Relaxed structures: P3121 Se(10-10) on Cmc21 Si2N2O(010)

2 cells of Se(10-10) on 1 of Si2N2O(010), with [0001] along [001]; the film is strained by +2.9% and −3.6% in the plane and +1.2% along its normal. The learned potential PET-MAD placed the film on the substrate, for up to three pairs of terminations. DFT then relaxed up to 6 Å on each side of the interface, with the rest of the substrate held and the rest of the film rigid, and the same atoms of each slab alone.

The strained slab of P3121 Se(10-10) alone (Se36), relaxed in r2SCAN+rVV10:
36
Lattice="4.8488 0 0 0 8.8743 0 0 0 34.56" pbc="T T F"
Se 3.428 2.245 6.846
Se 3.428 6.682 6.846
Se 0.216 0.784 7.691
Se 0.216 5.222 7.691
Se 1.838 2.271 8.583
Se 1.838 6.708 8.583
Se 3.495 0.058 10.738
Se 3.495 4.495 10.738
Se 0.268 3 11.603
Se 0.268 7.437 11.603
Se 1.883 0.068 12.485
Se 1.883 4.505 12.485
Se 3.497 2.281 14.521
Se 3.497 6.718 14.521
Se 0.282 0.789 15.384
Se 0.282 5.226 15.384
Se 1.883 2.287 16.265
Se 1.883 6.724 16.265
Se 3.497 0.062 18.301
Se 3.497 4.499 18.301
Se 0.282 3.008 19.163
Se 0.282 7.445 19.163
Se 1.883 0.068 20.044
Se 1.883 4.505 20.044
Se 3.497 2.281 22.081
Se 3.497 6.718 22.081
Se 0.282 0.789 22.943
Se 0.282 5.226 22.943
Se 1.9 2.264 23.819
Se 1.9 6.701 23.819
Se 3.577 0.045 26.009
Se 3.577 4.482 26.009
Se 0.327 3.008 26.933
Se 0.327 7.445 26.933
Se 1.969 0.026 27.74
Se 1.969 4.463 27.74

The interface (N28O14Se36Si28), relaxed in r2SCAN+rVV10:
106
Lattice="4.8488 0 0 0 8.8743 0 0 0 56" pbc="T T F"
O 2.941 0.002 7.373
N 0.738 1.727 7.916
N 0.739 7.149 7.917
Si 2.283 1.341 8.047
Si 2.285 7.535 8.043
N 3.2 1.956 9.29
N 3.2 6.92 9.289
Si 0.031 1.547 9.424
Si 0.031 7.331 9.425
O 0.117 0.002 9.984
O 2.716 4.438 10.177
Si 2.417 2.892 10.53
Si 2.416 5.984 10.531
N 0.75 2.534 10.658
N 0.75 6.344 10.658
N 3.174 2.513 12.028
N 3.175 6.363 12.027
Si 0 2.872 12.172
Si 0 6.002 12.173
O 0.246 4.437 12.529
O 2.679 0 12.913
Si 2.423 1.568 13.254
Si 2.423 7.306 13.254
N 0.749 1.93 13.401
N 0.749 6.944 13.401
N 3.174 1.93 14.766
N 3.174 6.944 14.766
Si 4.848 1.568 14.914
Si 4.848 7.306 14.914
O 0.255 0 15.254
O 2.679 4.437 15.658
Si 2.423 2.869 15.998
Si 2.423 6.005 15.998
N 0.749 2.507 16.146
N 0.749 6.367 16.146
N 3.174 2.507 17.511
N 3.174 6.367 17.511
Si 4.848 2.869 17.659
Si 4.848 6.005 17.659
O 0.255 4.437 17.999
O 2.679 0 18.403
Si 2.423 1.568 18.743
Si 2.423 7.306 18.743
N 0.749 1.93 18.891
N 0.749 6.944 18.891
N 3.174 1.93 20.256
N 3.174 6.944 20.256
Si 4.848 1.568 20.403
Si 4.848 7.306 20.403
O 0.256 0 20.748
O 2.68 4.439 21.148
Si 2.424 2.87 21.488
Si 2.425 6.007 21.493
N 0.748 2.51 21.634
N 0.748 6.365 21.637
N 3.172 2.51 23
N 3.172 6.361 23.013
Si 4.839 2.877 23.137
Si 4.84 5.987 23.136
O 0.27 4.433 23.492
O 2.595 0 23.849
Si 2.445 1.578 24.269
Si 2.441 7.302 24.274
N 0.756 1.95 24.382
N 0.754 6.909 24.385
Si 4.747 1.486 25.764
N 3.167 1.919 25.761
N 3.157 6.985 25.786
Si 4.753 7.362 25.768
O 0.345 8.862 26.245
Se 1.223 2.541 27.573
Se 1.496 6.813 27.651
Se 3 5.063 28.46
Se 2.738 0.967 28.649
Se 4.551 6.563 29.342
Se 4.373 2.411 29.389
Se 1.192 0.07 31.555
Se 1.211 4.457 31.556
Se 2.824 2.955 32.435
Se 2.812 7.435 32.39
Se 4.428 0.043 33.292
Se 4.428 4.48 33.292
Se 1.193 2.256 35.328
Se 1.193 6.693 35.328
Se 2.827 0.764 36.191
Se 2.827 5.201 36.191
Se 4.428 2.261 37.072
Se 4.428 6.699 37.072
Se 1.193 0.037 39.108
Se 1.193 4.474 39.108
Se 2.827 2.982 39.971
Se 2.827 7.42 39.971
Se 4.428 0.043 40.852
Se 4.428 4.48 40.852
Se 1.193 2.256 42.887
Se 1.193 6.693 42.887
Se 2.827 0.764 43.75
Se 2.827 5.201 43.75
Se 4.445 2.238 44.626
Se 4.445 6.676 44.626
Se 1.273 0.02 46.816
Se 1.273 4.457 46.816
Se 2.872 2.983 47.74
Se 2.872 7.42 47.74
Se 4.514 0 48.547
Se 4.514 4.438 48.547
